Relaxed surfaces of ScZrHf2C2N2 (R-3m)

Miller indices refer to the conventional cell with roughly a = 3.2 Å, c = 31.8 Å. A slab's termination, or an adsorbate's site, needn't be the most stable one. Unless it was free, the lattice is the bulk crystal's, which may come from another functional.

A (01-18) slab (8 C, 8 Hf, 8 N, 4 Sc and 4 Zr atoms), relaxed in RPBE:
32
Lattice="3.2805 0 0 0 13.1123 0 0 0 22.0432" pbc="T T F"
C 0 3.218 7.455
C 0 6.641 7.536
Hf 1.64 1.608 7.626
Zr 1.64 4.912 7.572
N 0 9.836 7.637
N 0 13.054 7.597
Hf 1.64 8.22 7.694
Sc 1.64 11.452 7.688
C 1.64 1.579 9.818
C 1.64 4.959 9.837
N 1.64 8.212 9.841
Hf 0 0 9.89
Zr 0 3.27 9.865
Hf 0 6.522 9.859
Sc 0 9.846 9.904
N 1.64 11.436 9.876
Sc 1.64 8.172 12.139
Zr 1.64 1.635 12.178
C 0 3.326 12.225
Hf 1.64 4.905 12.154
N 0 6.581 12.167
N 0 9.805 12.203
Hf 1.64 11.495 12.184
C 0 13.058 12.207
Hf 0 9.797 14.349
Hf 0 3.297 14.417
N 1.64 4.963 14.446
Sc 0 6.565 14.355
N 1.64 8.181 14.406
C 1.64 11.377 14.508
Zr 0 13.105 14.471
C 1.64 1.687 14.589

A (01-18) slab with H added as an adsorbate (16 C, 1 H, 16 Hf, 16 N, 8 Sc and 8 Zr atoms), relaxed in RPBE with the first 32 atoms held:
65
Lattice="6.5611 0 0 0 13.1123 0 0 0 22.0432" pbc="T T F"
C 0 3.218 6.205
C 3.281 3.218 6.205
Zr 1.64 4.912 6.322
Zr 4.921 4.912 6.322
C 0 6.641 6.286
C 3.281 6.641 6.286
N 0 13.054 6.347
N 3.281 13.054 6.347
Hf 1.64 1.608 6.376
Hf 4.921 1.608 6.376
Hf 1.64 8.22 6.444
Hf 4.921 8.22 6.444
N 0 9.836 6.387
N 3.281 9.836 6.387
Sc 1.64 11.452 6.438
Sc 4.921 11.452 6.438
Hf 0 0 8.64
Hf 3.281 0 8.64
C 1.64 1.579 8.568
C 4.921 1.579 8.568
Zr 0 3.27 8.615
Zr 3.281 3.27 8.615
C 1.64 4.959 8.587
C 4.921 4.959 8.587
Hf 0 6.522 8.609
Hf 3.281 6.522 8.609
N 1.64 8.212 8.591
N 4.921 8.212 8.591
N 1.64 11.436 8.626
N 4.921 11.436 8.626
Sc 0 9.846 8.654
Sc 3.281 9.846 8.654
Zr 1.64 1.629 10.932
Zr 4.921 1.639 10.925
Hf 1.64 4.912 10.901
Hf 4.921 4.918 10.889
N 3.283 6.584 10.915
N 6.559 6.584 10.915
Sc 1.64 8.172 10.878
Sc 4.921 8.171 10.881
N 0 9.805 10.948
N 3.28 9.805 10.948
Hf 1.64 11.488 10.925
Hf 4.921 11.482 10.913
C 0.003 3.325 10.984
C 3.277 3.325 10.984
C 0.001 13.058 10.958
C 3.28 13.058 10.958
Sc 0.006 6.583 13.099
Sc 3.274 6.583 13.099
Hf 0.003 9.791 13.09
Hf 3.278 9.791 13.09
Hf 3.314 3.34 13.158
Hf 6.528 3.34 13.158
N 1.64 4.981 13.192
N 4.921 4.959 13.207
N 1.64 8.187 13.158
N 4.921 8.191 13.167
C 4.921 11.393 13.248
Zr 3.313 13.067 13.198
Zr 6.529 13.067 13.198
C 4.921 1.699 13.336
C 1.64 11.377 13.264
C 1.64 1.734 13.407
H 1.641 1.244 14.431
